Relaxed structures from a DFT study of these cases:
- an As dangling bond (backed by one Al, one Ga and one In) with added OH near the interface of Al2O3 on As-terminated In0.5Ga0.5As(001)
- an As dangling bond (backed by one Al, one Ga and one In) near the interface of Al2O3 on As-terminated In0.5Ga0.5As(001)

They can include metastable forms and reference structures, such as a clean host or a free molecule. Learned potentials proposed many of the starting structures, and made any amorphous part.

A periodic cell (Al58As56Ga24H4In24O82, charge -2), relaxed in r2SCAN:
248
Lattice="11.849 0 0 0 11.7451 0 -0.5169 -0.4714 31.2563" pbc="T T T"
As 0.859 0.618 0.27
As 7.972 2.022 0.29
As 8.121 7.727 0.267
As 10.662 4.807 0.438
As 0.702 6.456 0.51
As 3.509 9.421 0.676
As 9.616 9.675 0.662
In 5.58 3.088 1.545
In -0.002 2.718 1.557
In 5.808 8.741 1.635
Ga 2.667 11.505 1.643
Ga 8.532 0.004 1.749
Ga 2.744 5.542 1.732
Ga 9.014 5.914 1.878
In 11.734 8.573 1.87
As 4.146 1.334 3.016
As 10.109 1.36 3.125
As 7.376 4.363 3.067
As 4.191 7.108 3.118
As 1.448 4.108 3.285
As 1.414 10.103 3.31
As 7.289 10.178 3.25
As 10.15 7.281 3.517
Ga 8.686 2.8 4.546
In 5.736 5.683 4.649
Ga 2.823 8.576 4.627
In 5.646 11.662 4.635
Ga 2.851 2.7 4.657
In 11.731 5.613 4.745
In 11.601 11.584 4.666
Ga 8.667 8.73 4.781
As 1.429 1.27 6.124
As 7.323 1.347 6.084
As 10.017 4.212 6.139
As 4.125 10.113 6.12
As 4.176 4.191 6.152
As 1.461 7.155 6.156
As 7.284 7.198 6.155
As 10.047 10.164 6.218
Ga 8.669 -0.1 7.596
In 5.762 2.763 7.635
In 11.672 2.756 7.568
Ga 2.803 5.677 7.584
Ga 8.674 5.731 7.584
In 11.679 8.632 7.602
In 5.718 8.681 7.626
Ga 2.764 11.556 7.602
As 1.408 4.243 9.049
As 4.139 1.285 9.085
As 10.061 1.321 9.062
As 7.327 4.28 9.093
As 4.129 7.159 9.06
As 10.041 7.186 9.073
As 1.408 10.108 9.094
As 7.328 10.165 9.077
In 11.65 -0.149 10.537
Ga 2.771 2.784 10.512
Ga 8.719 2.807 10.505
In 11.622 5.678 10.516
Ga 2.765 8.6 10.526
Ga 8.687 8.692 10.538
In 5.75 -0.143 10.585
In 5.698 5.724 10.57
As 1.375 1.373 11.984
As 7.361 1.397 12.004
As 4.115 4.223 12.045
As 10.071 4.195 12.031
As 1.354 7.145 11.978
As 7.302 7.217 12.001
As 4.171 10.043 11.969
As 10.063 10.152 12.03
Ga 2.786 -0.169 13.285
Ga 8.655 5.693 13.39
Ga 8.747 -0.026 13.468
In 5.793 2.833 13.547
Ga 2.659 5.655 13.462
In -0.204 8.626 13.475
In -0.184 2.781 13.596
In 5.746 8.65 13.576
As 4.138 1.232 14.769
As 1.399 10.233 14.771
As 3.987 7.13 14.885
As 9.956 7.127 14.86
As 7.401 10.278 14.887
As 7.316 4.417 15.044
As 10.092 1.343 15.14
As 1.371 4.242 15.125
Ga 2.838 8.872 16.233
Ga 8.761 8.769 16.299
In 5.619 -0.192 16.383
Ga 2.785 2.518 16.387
Ga 8.67 2.929 16.493
In 5.495 5.748 16.522
In 11.51 5.778 16.481
In -0.118 -0.247 16.568
As 0.742 7.978 17.476
As 6.566 7.976 17.507
As 2.091 0.545 17.713
As 4.561 3.577 17.676
H 8.395 0.349 17.799
As 7.283 1.386 17.824
As 4.636 9.597 17.836
As 10.621 9.461 17.896
As 9.981 4.522 18.265
H 1.066 7.696 18.929
Al 3.032 3.961 19.398
O 1.421 4.676 19.744
O 9.638 -0.219 19.757
O 6.88 5.913 19.83
O -0.009 1.99 19.922
Al -0.153 3.773 19.876
Al 6.912 7.867 19.909
Al 1.566 1.073 19.998
Al 8.633 5.729 19.997
O 6.946 9.648 20.184
Al 7.431 1.779 20.28
O 4.543 0.342 20.403
O 2.776 2.445 20.386
O 8.771 7.511 20.392
Al 10.414 1.087 20.519
O 9.12 2.357 20.549
O 3.827 5.179 20.529
Al 8.357 10.692 20.516
Al 5.671 10.848 20.73
O 6.014 2.775 20.768
Al 4.41 1.946 20.876
Al 5.47 5.765 20.876
O 7.166 0.18 21.011
Al 2.144 5.857 21.014
O 5.449 7.538 21.08
O 1.134 -0.074 21.238
O 2.643 7.541 21.365
O 0.377 6.411 21.545
O 11.16 3.868 21.61
O 8.742 4.983 21.628
Al 9.849 8.266 21.654
O -0.301 8.934 21.762
O 9.134 9.891 21.884
Al 4.139 8.335 22.027
Al 9.325 3.34 22.052
O 4.769 10.037 22.076
O 10.543 0.799 22.296
Al 1.079 7.901 22.301
Al 0.648 10.445 22.331
O 6.22 5.141 22.401
O 4.29 2.761 22.54
Al 6.114 3.348 22.504
O 2.003 4.883 22.534
O 7.761 2.583 22.65
Al 0.182 5.035 22.625
Al 7.897 5.921 22.945
O 9.286 7.192 22.984
O 1.962 9.444 22.954
Al 2.751 3.449 23.129
Al 9.719 10.861 23.243
Al 11.45 1.917 23.36
O 1.249 2.602 23.427
Al 4.776 10.999 23.64
O 5.852 0.791 23.743
O 10.085 3.019 23.712
O 4.082 7.715 23.72
O 11.402 10.691 23.799
O 8.454 0.06 24.006
Al 7.44 1.515 24.039
O 1.136 7.41 24.009
O 3.524 0.532 24.189
O 7.071 7.129 24.166
O 6.097 3.14 24.34
O 11.373 5.222 24.286
O 8.269 4.872 24.411
O 6.124 10.063 24.43
Al 2.554 8.595 24.526
O 9.043 9.483 24.524
Al 4.61 1.958 24.575
Al 8.772 7.761 24.607
O 3.276 3.365 24.842
Al 5.392 7.201 24.81
Al 9.927 4.319 24.939
O 3.749 9.96 24.866
O 0.02 1.323 24.968
Al 7.712 10.496 24.998
Al 6.654 4.598 25.165
Al 0.663 6.243 25.239
O 5.132 5.492 25.261
Al -0.135 -0.339 25.392
Al 1.499 2.369 25.35
Al 3.016 -0.324 25.728
O 7.879 1.641 25.846
O 2.238 5.779 25.782
O 9.503 6.987 25.944
O 1.349 10.694 25.947
Al 3.626 4.831 26.134
Al 5.332 9.806 26.057
O 2.189 8.365 26.262
O 2.465 1.255 26.356
O 4.945 1.948 26.365
O 0.832 3.534 26.397
O 5.362 8.067 26.351
O 10.328 0.046 26.486
O 9.829 3.462 26.479
Al 9.52 1.667 26.636
O 7.144 10.243 26.631
O 6.814 4.041 26.796
O 0.181 6.775 26.843
Al 6.559 2.279 26.86
O 4.422 11.078 26.909
O 11.12 9.256 27.238
Al 10.466 7.59 27.275
Al 1.127 9.479 27.336
Al 2.059 6.868 27.379
O 3.341 3.782 27.634
O 3.872 6.195 27.575
Al 3.456 1.98 27.658
Al 10.634 10.818 27.997
Al 1.214 3.642 28.08
Al 5.101 7.426 28.149
O 8.535 8.424 28.325
Al 7.72 9.956 28.281
O 9.402 1.907 28.403
Al 9.765 3.678 28.358
Al 6.804 4.804 28.386
O 6.667 6.545 28.365
O 0.472 11.049 28.41
O 6.905 1.962 28.515
O 1.813 8.354 28.621
O 1.818 2.009 28.695
O 1.643 5.447 28.669
O 4.679 9.089 28.738
Al 4.751 11.136 28.686
O 9.06 11.082 28.739
O -0.436 4.076 28.786
O 8.507 4.861 28.8
O 10.343 6.726 28.852
O 4.471 1.253 28.957
Al 3.736 4.994 29.149
Al 8.446 6.818 29.091
O 6.555 11.072 29.063
O 5.474 4.061 29.247
O 2.97 10.958 29.217
Al 8.01 0.753 29.274
Al 1.541 0.369 29.411
Al -0.068 5.746 29.358
Al 3.074 9.178 29.585
Al 5.631 2.325 29.773
O 4.32 6.621 29.794
H 9.513 9.416 30.488
H 4.66 6.71 30.689
As 3.127 3.607 31.253

A periodic cell (Al58As56Ga24H4In24O82, charge -1, net moment 1 μB), relaxed in r2SCAN:
248
Lattice="11.849 0 0 0 11.7451 0 -0.5169 -0.4714 31.2563" pbc="T T T"
As 0.873 0.611 0.288
As 7.964 2.024 0.283
As 8.16 7.7 0.278
As 10.665 4.808 0.43
As 0.699 6.46 0.479
As 9.62 9.679 0.65
As 4.029 9.946 0.652
In 5.598 3.115 1.526
In 0.004 2.733 1.557
Ga 8.544 0.019 1.739
Ga 2.715 5.504 1.689
In 5.995 8.642 1.745
Ga 2.647 11.659 1.767
Ga 9.046 5.908 1.9
In 11.716 8.562 1.858
As 4.14 7.148 3.038
As 4.191 1.404 3.072
As 10.118 1.379 3.111
As 7.387 4.381 3.055
As 1.452 4.12 3.292
As 1.446 10.082 3.27
As 7.359 10.211 3.304
As 10.17 7.29 3.534
Ga 8.701 2.821 4.552
In 5.755 5.746 4.602
Ga 2.847 8.608 4.646
In 11.638 11.61 4.634
In 5.672 -0.068 4.663
Ga 2.873 2.755 4.691
In 11.753 5.63 4.764
Ga 8.722 8.759 4.822
As 1.452 1.289 6.113
As 7.348 1.373 6.087
As 10.033 4.225 6.138
As 4.207 4.263 6.134
As 7.299 7.229 6.144
As 4.147 10.13 6.127
As 1.487 7.178 6.155
As 10.11 10.199 6.223
Ga 8.704 -0.075 7.599
In 5.784 2.806 7.625
In 11.689 2.767 7.571
Ga 2.828 5.712 7.597
Ga 8.685 5.747 7.582
In 5.741 8.698 7.64
In 11.713 8.655 7.622
Ga 2.78 11.579 7.609
As 1.427 4.264 9.036
As 4.16 1.318 9.066
As 10.082 1.341 9.068
As 7.345 4.304 9.095
As 4.152 7.184 9.07
As 10.056 7.204 9.059
As 1.436 10.133 9.104
As 7.356 10.189 9.068
In 11.668 -0.132 10.549
Ga 2.788 2.805 10.509
Ga 8.735 2.826 10.51
In 11.637 5.695 10.512
Ga 2.787 8.622 10.539
Ga 8.707 8.71 10.537
In 5.77 -0.116 10.576
In 5.715 5.741 10.582
As 1.393 1.395 11.98
As 7.375 1.415 12.002
As 4.129 4.236 12.042
As 10.087 4.215 12.028
As 1.368 7.162 11.972
As 7.322 7.237 11.999
As 4.196 10.067 11.964
As 10.078 10.165 12.029
Ga 2.802 -0.151 13.282
Ga 8.67 5.709 13.392
Ga 8.759 -0.014 13.469
Ga 2.67 5.669 13.46
In -0.191 8.637 13.479
In -0.171 2.797 13.597
In 5.803 2.844 13.551
In 5.764 8.667 13.577
As 4.147 1.245 14.769
As 1.414 10.248 14.763
As 4.001 7.144 14.876
As 9.969 7.139 14.863
As 7.414 10.291 14.888
As 7.325 4.431 15.04
As 10.103 1.355 15.135
As 1.383 4.257 15.123
Ga 2.847 8.881 16.228
Ga 8.773 8.78 16.304
In 5.625 -0.184 16.38
Ga 2.793 2.529 16.387
Ga 8.677 2.941 16.49
In 5.499 5.757 16.521
In 11.52 5.786 16.486
In -0.108 -0.238 16.562
As 0.756 7.986 17.471
As 6.575 7.981 17.504
As 2.098 0.554 17.71
As 4.562 3.588 17.68
H 8.398 0.357 17.791
As 7.286 1.394 17.813
As 4.645 9.603 17.832
As 10.637 9.471 17.897
As 9.98 4.522 18.258
H 1.089 7.712 18.924
Al 3.022 3.955 19.4
O 1.409 4.666 19.746
O 9.619 -0.237 19.752
O 6.868 5.904 19.829
O -0.021 1.973 19.92
Al -0.162 3.756 19.87
Al 6.9 7.855 19.91
Al 1.56 1.062 19.999
Al 8.623 5.72 19.991
O 6.93 9.633 20.191
Al 7.416 1.767 20.268
O 4.521 0.328 20.403
O 2.765 2.441 20.395
O 8.762 7.5 20.392
Al 10.399 1.07 20.51
O 9.107 2.341 20.543
O 3.813 5.167 20.539
Al 8.339 10.679 20.517
Al 5.651 10.833 20.722
O 6 2.764 20.765
Al 4.398 1.933 20.874
Al 5.458 5.753 20.876
O 7.146 0.17 21.001
Al 2.13 5.845 21.02
O 5.436 7.525 21.083
O 1.129 -0.085 21.24
O 2.627 7.528 21.377
O 11.147 3.851 21.604
O 8.732 4.971 21.622
O 0.361 6.402 21.553
Al 9.838 8.255 21.654
O -0.312 8.924 21.769
O 9.12 9.879 21.884
Al 9.311 3.326 22.041
Al 4.126 8.32 22.03
O 4.752 10.023 22.075
O 10.527 0.775 22.29
Al 1.064 7.889 22.314
Al 0.64 10.433 22.331
O 6.21 5.128 22.403
O 4.282 2.737 22.547
Al 6.104 3.335 22.5
O 1.981 4.862 22.537
O 7.748 2.57 22.647
Al 0.162 5.02 22.618
Al 7.888 5.909 22.938
O 9.275 7.179 22.984
O 1.946 9.431 22.97
Al 2.734 3.425 23.115
Al 9.713 10.857 23.233
Al 11.435 1.895 23.352
O 1.24 2.567 23.425
Al 4.762 10.982 23.636
O 5.841 0.773 23.746
O 10.071 3 23.701
O 4.067 7.704 23.728
O 11.393 10.684 23.8
O 8.444 0.046 24.005
Al 7.429 1.499 24.031
O 1.123 7.399 24.028
O 3.511 0.515 24.189
O 7.06 7.111 24.169
O 6.086 3.126 24.34
O 11.36 5.202 24.284
O 8.26 4.859 24.407
O 6.109 10.044 24.428
Al 2.539 8.58 24.538
O 9.032 9.469 24.529
Al 4.597 1.944 24.56
Al 8.76 7.748 24.605
O 3.26 3.352 24.835
Al 5.381 7.189 24.807
Al 9.914 4.297 24.924
O 3.734 9.945 24.875
O -0.014 1.32 24.977
Al 7.699 10.481 24.993
Al 6.643 4.589 25.154
Al 0.656 6.21 25.238
Al 1.479 2.356 25.341
O 5.119 5.48 25.264
Al -0.149 -0.349 25.39
Al 2.999 -0.337 25.725
O 7.869 1.627 25.841
O 2.239 5.774 25.786
O 9.487 6.978 25.949
O 1.33 10.684 25.964
Al 3.615 4.801 26.114
Al 5.316 9.797 26.053
O 2.181 8.359 26.291
O 2.444 1.244 26.351
O 4.927 1.936 26.36
O 0.826 3.533 26.387
O 5.355 8.056 26.351
O 10.315 0.023 26.491
O 9.82 3.445 26.468
Al 9.511 1.649 26.622
O 7.124 10.245 26.63
Al 6.545 2.269 26.843
O 6.801 4.031 26.788
O 0.179 6.744 26.85
O 4.4 11.065 26.916
Al 10.472 7.568 27.259
O 11.112 9.234 27.255
Al 2.056 6.847 27.373
Al 1.113 9.47 27.353
Al 3.445 1.969 27.641
O 3.328 3.771 27.629
O 3.863 6.187 27.589
Al 10.613 10.799 27.997
Al 1.203 3.626 28.07
Al 5.098 7.415 28.13
Al 9.75 3.668 28.333
O 8.487 8.423 28.349
Al 7.693 9.958 28.282
O 9.382 1.898 28.392
Al 6.789 4.782 28.381
O 6.646 6.523 28.382
O 0.448 11.031 28.434
O 6.881 1.961 28.506
O 1.801 1.994 28.691
O 1.639 5.428 28.669
O 1.793 8.33 28.658
O 4.676 9.068 28.735
Al 4.737 11.136 28.684
O 9.042 11.075 28.744
O -0.451 4.068 28.771
O 8.495 4.849 28.793
O 10.321 6.72 28.841
O 4.443 1.242 28.957
Al 3.711 4.996 29.14
Al 8.428 6.804 29.064
O 6.534 11.075 29.066
O 5.452 4.061 29.25
O 2.952 10.923 29.226
Al 7.998 0.758 29.258
Al -0.082 5.739 29.325
Al 1.531 0.357 29.407
Al 3.081 9.136 29.563
Al 5.608 2.32 29.759
O 4.263 6.638 29.826
H 9.507 9.394 30.47
H 4.668 6.664 30.699
As 3.121 3.58 31.236

A periodic cell (Al58As56Ga24H4In24O82), relaxed in r2SCAN:
248
Lattice="11.849 0 0 0 11.7451 0 -0.5169 -0.4714 31.2563" pbc="T T T"
As 1.045 0.814 0.25
As 7.917 2.035 0.256
As 3.686 4.052 0.277
As 8.127 7.7 0.267
As 10.651 4.801 0.403
As 0.711 6.424 0.518
As 3.487 9.368 0.631
As 9.607 9.67 0.652
In 11.761 2.733 1.606
In 5.791 8.694 1.573
Ga 2.709 11.475 1.632
Ga 8.486 -0.025 1.743
In 5.721 3.021 1.741
Ga 9.031 5.916 1.876
In 11.727 8.562 1.869
Ga 2.58 5.492 2.006
As 4.133 1.307 3.057
As 10.066 1.324 3.125
As 4.176 7.079 3.128
As 7.432 4.409 3.159
As 7.242 10.14 3.231
As 1.412 10.109 3.287
As 1.303 4.03 3.438
As 10.151 7.28 3.521
Ga 8.701 2.784 4.604
Ga 2.806 8.578 4.639
Ga 2.836 2.666 4.731
In 5.719 5.69 4.713
In 5.652 11.633 4.677
In 11.594 11.57 4.678
Ga 8.648 8.723 4.781
In 11.666 5.642 4.863
As 7.325 1.328 6.107
As 4.118 10.089 6.139
As 1.413 1.234 6.166
As 4.169 4.173 6.184
As 9.995 4.186 6.213
As 1.464 7.164 6.186
As 7.285 7.2 6.184
As 10.039 10.147 6.22
In 11.677 2.74 7.625
Ga 2.8 5.672 7.62
Ga 8.651 5.718 7.638
In 11.669 8.631 7.637
Ga 2.759 11.523 7.641
Ga 8.674 11.628 7.623
In 5.763 2.74 7.67
In 5.716 8.673 7.666
As 4.139 1.26 9.108
As 10.058 1.302 9.093
As 1.41 4.24 9.083
As 7.313 4.262 9.131
As 4.13 7.148 9.089
As 10.039 7.173 9.099
As 1.405 10.09 9.131
As 7.331 10.157 9.103
Ga 2.778 2.77 10.537
Ga 8.719 2.794 10.539
In 5.752 -0.16 10.624
In 11.651 -0.161 10.571
In 5.691 5.711 10.607
In 11.623 5.675 10.559
Ga 2.766 8.584 10.565
Ga 8.69 8.682 10.568
As 1.383 1.359 12.004
As 7.364 1.384 12.034
As 1.359 7.139 12.021
As 7.301 7.206 12.021
As 4.175 10.022 12.008
As 4.113 4.209 12.072
As 10.072 4.183 12.063
As 10.071 10.137 12.057
Ga 2.789 -0.18 13.314
Ga 8.656 5.693 13.412
Ga 8.759 -0.039 13.491
Ga 2.667 5.643 13.497
In -0.191 8.633 13.52
In -0.167 2.768 13.615
In 5.793 2.822 13.57
In 5.749 8.62 13.615
As 4.133 1.228 14.795
As 1.42 10.234 14.827
As 4 7.091 14.944
As 9.964 7.124 14.88
As 7.411 10.258 14.899
As 7.315 4.407 15.062
As 10.124 1.321 15.155
As 1.383 4.228 15.155
Ga 2.845 8.843 16.278
Ga 8.78 8.767 16.32
In 5.621 -0.216 16.375
Ga 2.779 2.502 16.418
Ga 8.695 2.917 16.468
In 11.522 5.774 16.489
In -0.093 -0.248 16.63
In 5.518 5.705 16.589
As 0.75 7.961 17.51
As 6.578 7.965 17.508
H 8.417 0.317 17.739
As 2.12 0.567 17.793
As 7.313 1.358 17.767
As 4.558 3.498 17.763
As 10.636 9.448 17.936
As 4.66 9.59 17.866
As 9.974 4.514 18.245
H 1.072 7.667 18.962
Al 3.004 3.976 19.431
O 9.618 -0.221 19.732
O 1.403 4.69 19.736
O 6.88 5.913 19.818
Al -0.17 3.772 19.852
Al 6.921 7.867 19.9
O 0 1.987 19.953
Al 8.633 5.729 19.972
Al 1.575 1.084 20.078
Al 7.469 1.768 20.189
O 6.948 9.643 20.167
O 4.536 0.39 20.298
O 8.771 7.506 20.398
Al 10.407 1.076 20.49
O 9.136 2.358 20.514
O 3.82 5.191 20.544
Al 8.341 10.693 20.505
O 2.742 2.526 20.644
Al 5.637 10.853 20.608
Al 4.506 2.005 20.738
O 6.11 2.83 20.697
O 7.138 0.19 20.95
Al 5.476 5.772 20.868
Al 2.128 5.871 21.023
O 5.455 7.542 21.07
O 1.146 -0.085 21.283
O 2.634 7.549 21.387
O 11.146 3.889 21.581
O 8.744 4.985 21.605
O 0.382 6.421 21.576
Al 9.852 8.271 21.65
O -0.301 8.928 21.831
O 9.134 9.897 21.872
Al 9.337 3.348 22.009
Al 4.144 8.348 21.987
O 4.74 10.065 21.993
O 10.504 0.769 22.27
O 6.241 5.162 22.398
Al 1.081 7.882 22.369
Al 0.658 10.433 22.364
O 4.42 2.693 22.479
Al 6.184 3.361 22.453
O 1.983 4.794 22.483
O 7.799 2.58 22.64
Al 0.181 5.023 22.611
Al 2.716 3.229 22.725
Al 7.929 5.931 22.92
O 9.314 7.184 22.982
O 1.941 9.424 23.014
Al 9.744 10.883 23.208
Al 11.415 1.875 23.328
O 1.244 2.45 23.296
Al 4.802 11.008 23.554
O 5.897 0.776 23.728
O 10.099 3.026 23.669
O 4.112 7.742 23.692
O 11.42 10.762 23.813
O 8.485 0.06 24.007
Al 7.473 1.512 24.013
O 3.54 0.54 24.087
O 1.233 7.319 24.065
O 7.111 7.114 24.19
O 6.121 3.173 24.304
O 11.439 5.194 24.299
O 6.15 10.044 24.344
Al 4.64 1.966 24.419
O 8.309 4.886 24.394
Al 2.592 8.588 24.533
O 9.075 9.472 24.515
O 3.235 3.33 24.596
Al 8.831 7.749 24.611
Al 5.417 7.211 24.749
O 3.777 9.993 24.82
Al 9.958 4.317 24.896
Al 7.729 10.477 24.946
O -0.035 1.435 25.01
Al 6.686 4.629 25.124
Al 1.53 2.424 25.192
O 5.139 5.51 25.247
Al 0.825 6.089 25.294
Al -0.127 -0.253 25.393
Al 3.027 -0.273 25.645
O 7.892 1.681 25.817
Al 3.62 4.648 25.786
O 2.49 5.93 25.89
O 1.359 10.78 25.938
O 9.582 6.995 25.954
Al 5.333 9.876 25.959
O 2.473 1.333 26.245
O 4.948 1.98 26.246
O 0.99 3.726 26.219
O 5.366 8.121 26.277
O 2.234 8.478 26.287
O 9.859 3.474 26.445
O 10.322 0.054 26.481
Al 9.527 1.681 26.598
O 7.124 10.278 26.58
Al 6.551 2.327 26.789
O 6.798 4.094 26.774
O 0.321 6.717 26.884
O 4.42 11.125 26.852
Al 10.615 7.55 27.236
O 11.153 9.257 27.266
Al 1.147 9.586 27.336
O 3.541 3.888 27.431
Al 2.164 7.026 27.414
Al 3.504 2.063 27.511
Al 1.111 3.67 27.961
Al 5.236 7.643 28.003
Al 10.626 10.832 27.988
O 3.845 6.576 28.119
Al 9.696 3.719 28.304
Al 7.69 10.031 28.25
O 9.373 1.944 28.368
Al 6.738 4.822 28.384
O 6.572 6.563 28.435
O 8.37 8.463 28.382
O 0.463 11.14 28.384
O 6.887 2.055 28.464
O 1.844 2.128 28.559
O 1.79 8.456 28.637
Al 4.752 11.226 28.617
O 11.361 4.116 28.672
O 1.712 5.282 28.695
O 9.051 11.121 28.721
O 8.459 4.914 28.767
O 10.36 6.76 28.83
O 4.721 9.169 28.759
O 4.445 1.334 28.866
Al 3.628 4.995 28.925
O 6.546 11.191 28.99
Al 8.439 6.852 29.091
Al 7.994 0.818 29.216
O 2.978 11.034 29.158
Al 1.573 0.475 29.326
O 5.387 4.096 29.267
Al -0.059 5.732 29.355
Al 3.077 9.276 29.57
Al 5.622 2.343 29.734
H 9.486 9.409 30.47
O 3.649 5.383 30.713
H 4.492 5.687 31.076

A periodic cell (Al58As56Ga24H4In24O82), relaxed in HSE06:
248
Lattice="11.849 0 0 0 11.7451 0 -0.5169 -0.4714 31.2563" pbc="T T T"
As 1.007 0.74 0.234
As 7.924 2.039 0.256
As 3.739 4.13 0.281
As 8.142 7.703 0.278
As 10.675 4.787 0.395
As 0.712 6.421 0.526
As 3.493 9.294 0.601
As 9.613 9.657 0.661
In 5.812 8.651 1.538
In 11.783 2.701 1.578
Ga 2.691 11.428 1.621
In 5.733 3.043 1.746
Ga 8.487 11.712 1.743
Ga 9.043 5.901 1.868
In 11.722 8.554 1.874
Ga 2.587 5.492 2.05
As 4.144 1.289 3.023
As 10.078 1.319 3.114
As 4.194 7.086 3.142
As 7.448 4.401 3.165
As 7.233 10.122 3.212
As 1.414 10.084 3.292
As 1.298 4.004 3.428
As 10.16 7.263 3.52
Ga 8.714 2.775 4.605
Ga 2.849 2.642 4.715
In 5.734 5.683 4.714
Ga 2.818 8.569 4.653
In 5.657 11.625 4.658
In 11.6 11.564 4.667
Ga 8.649 8.716 4.769
In 11.674 5.628 4.858
As 7.324 1.317 6.097
As 4.131 10.091 6.139
As 1.414 1.225 6.159
As 4.178 4.16 6.17
As 10.009 4.178 6.215
As 1.463 7.152 6.186
As 7.29 7.196 6.183
As 10.049 10.139 6.209
In 11.687 2.732 7.625
Ga 2.806 5.66 7.616
Ga 8.661 5.713 7.638
In 11.671 8.624 7.632
Ga 2.764 11.52 7.641
Ga 8.679 11.62 7.616
In 5.768 2.733 7.661
In 5.722 8.669 7.662
As 4.148 1.259 9.106
As 10.066 1.295 9.089
As 1.411 4.234 9.083
As 7.312 4.255 9.125
As 4.138 7.143 9.084
As 10.048 7.171 9.1
As 1.403 10.085 9.127
As 7.333 10.151 9.1
Ga 2.784 2.768 10.541
Ga 8.722 2.788 10.536
In 5.696 5.707 10.602
In 11.629 5.673 10.558
Ga 2.77 8.581 10.562
Ga 8.694 8.679 10.57
In 5.758 11.582 10.619
In 11.655 11.58 10.57
As 1.38 1.357 12.004
As 7.361 1.38 12.034
As 1.359 7.138 12.022
As 7.298 7.204 12.02
As 4.183 10.022 12.004
As 4.122 4.21 12.074
As 10.078 4.182 12.058
As 10.077 10.136 12.06
Ga 2.795 -0.178 13.313
Ga 8.656 5.69 13.41
Ga 8.76 -0.04 13.495
Ga 2.672 5.645 13.501
In -0.186 8.633 13.52
In -0.167 2.769 13.613
In 5.796 2.819 13.57
In 5.75 8.62 13.612
As 4.136 1.234 14.801
As 1.423 10.233 14.825
As 4.007 7.099 14.948
As 9.968 7.124 14.877
As 7.401 10.258 14.902
As 7.311 4.406 15.063
As 10.127 1.326 15.156
As 1.375 4.233 15.155
Ga 2.847 8.849 16.283
Ga 8.78 8.768 16.313
In 5.621 -0.209 16.378
Ga 2.775 2.512 16.42
Ga 8.699 2.924 16.475
In 11.52 5.782 16.489
In -0.084 -0.24 16.617
In 5.516 5.708 16.587
As 0.737 7.975 17.498
As 6.571 7.97 17.507
H 8.424 0.322 17.741
As 2.129 0.561 17.788
As 7.315 1.358 17.768
As 4.566 3.499 17.762
As 10.637 9.463 17.914
As 4.672 9.593 17.864
As 9.982 4.518 18.249
H 1.056 7.678 18.948
Al 3.012 3.97 19.441
O 9.613 -0.212 19.737
O 1.413 4.684 19.745
O 6.885 5.922 19.826
Al -0.162 3.77 19.861
Al 6.92 7.87 19.902
O -0.001 1.986 19.953
Al 8.636 5.737 19.98
Al 1.57 1.075 20.075
Al 7.469 1.764 20.193
O 6.95 9.645 20.173
O 4.538 0.382 20.306
O 8.775 7.512 20.4
Al 10.406 1.081 20.497
O 9.134 2.362 20.519
O 3.827 5.189 20.55
Al 8.341 10.698 20.506
O 2.75 2.517 20.647
Al 5.639 10.851 20.616
O 6.107 2.819 20.706
Al 4.508 1.993 20.752
Al 5.48 5.775 20.872
O 7.136 0.188 20.95
Al 2.137 5.865 21.032
O 5.456 7.542 21.075
O 1.124 -0.093 21.275
O 2.639 7.546 21.388
O 11.153 3.885 21.588
O 8.75 4.987 21.61
O 0.396 6.411 21.581
Al 9.84 8.277 21.66
O -0.309 8.915 21.834
O 9.137 9.908 21.873
Al 9.338 3.349 22.014
Al 4.145 8.35 21.992
O 4.743 10.065 22.002
O 10.501 0.778 22.276
O 6.246 5.156 22.398
Al 1.084 7.88 22.362
Al 0.641 10.427 22.359
O 4.421 2.689 22.487
Al 6.185 3.357 22.457
O 1.993 4.79 22.489
O 7.8 2.581 22.647
Al 0.194 5.015 22.618
Al 2.723 3.227 22.732
Al 7.927 5.923 22.926
O 9.288 7.193 22.985
O 1.933 9.425 23.004
Al 9.733 10.888 23.216
Al 11.42 1.883 23.323
O 1.248 2.457 23.297
Al 4.8 11.011 23.563
O 5.897 0.78 23.742
O 10.104 3.031 23.67
O 4.108 7.749 23.696
O 11.409 10.761 23.812
O 8.479 0.065 24.019
Al 7.47 1.52 24.023
O 3.545 0.542 24.097
O 1.234 7.326 24.057
O 7.097 7.092 24.208
O 6.125 3.176 24.309
O 11.443 5.197 24.303
Al 4.641 1.968 24.431
O 8.313 4.886 24.399
O 6.139 10.049 24.355
Al 2.583 8.596 24.526
O 9.051 9.474 24.508
O 3.235 3.327 24.598
Al 8.81 7.752 24.614
Al 5.401 7.207 24.756
O 3.769 9.996 24.823
Al 9.961 4.315 24.896
Al 7.717 10.483 24.95
O -0.023 1.432 24.996
Al 6.679 4.644 25.12
Al 1.534 2.419 25.193
O 5.121 5.506 25.247
Al 0.817 6.116 25.29
Al -0.127 -0.248 25.389
Al 3.028 -0.27 25.648
O 7.889 1.69 25.823
Al 3.6 4.646 25.789
O 2.474 5.931 25.891
O 1.357 10.782 25.93
O 9.573 7.02 25.958
Al 5.327 9.874 25.966
O 0.997 3.712 26.224
O 2.476 1.332 26.251
O 4.944 2 26.254
O 5.359 8.12 26.28
O 2.217 8.478 26.275
O 9.859 3.477 26.447
O 10.333 0.075 26.483
Al 9.521 1.692 26.606
O 7.119 10.272 26.582
Al 6.549 2.35 26.786
O 6.796 4.114 26.771
O 4.42 11.129 26.85
O 0.311 6.734 26.878
Al 10.606 7.563 27.239
O 11.147 9.27 27.269
Al 1.139 9.587 27.325
O 3.513 3.897 27.438
Al 2.155 7.03 27.41
Al 3.498 2.07 27.518
Al 1.13 3.681 27.962
Al 5.236 7.645 28.006
Al 10.633 10.848 27.986
O 3.839 6.586 28.116
Al 7.692 10.039 28.25
Al 9.699 3.727 28.308
O 9.371 1.955 28.371
Al 6.734 4.829 28.389
O 6.572 6.569 28.437
O 8.366 8.473 28.399
O 0.473 11.144 28.374
O 6.891 2.07 28.459
O 1.85 2.132 28.571
O 1.796 8.47 28.622
Al 4.758 11.237 28.611
O 11.368 4.119 28.664
O 1.704 5.308 28.693
O 9.053 11.132 28.712
O 8.454 4.917 28.771
O 10.355 6.763 28.827
O 4.73 9.178 28.751
O 4.449 1.339 28.865
Al 3.647 5.007 28.926
O 6.551 11.204 28.985
Al 8.432 6.859 29.094
Al 7.992 0.828 29.21
O 5.369 4.091 29.244
O 2.993 11.043 29.17
Al 1.578 0.474 29.329
Al -0.068 5.733 29.351
Al 3.086 9.284 29.551
Al 5.625 2.349 29.724
H 9.496 9.402 30.482
O 3.752 5.404 30.706
H 3.199 6.121 31.06
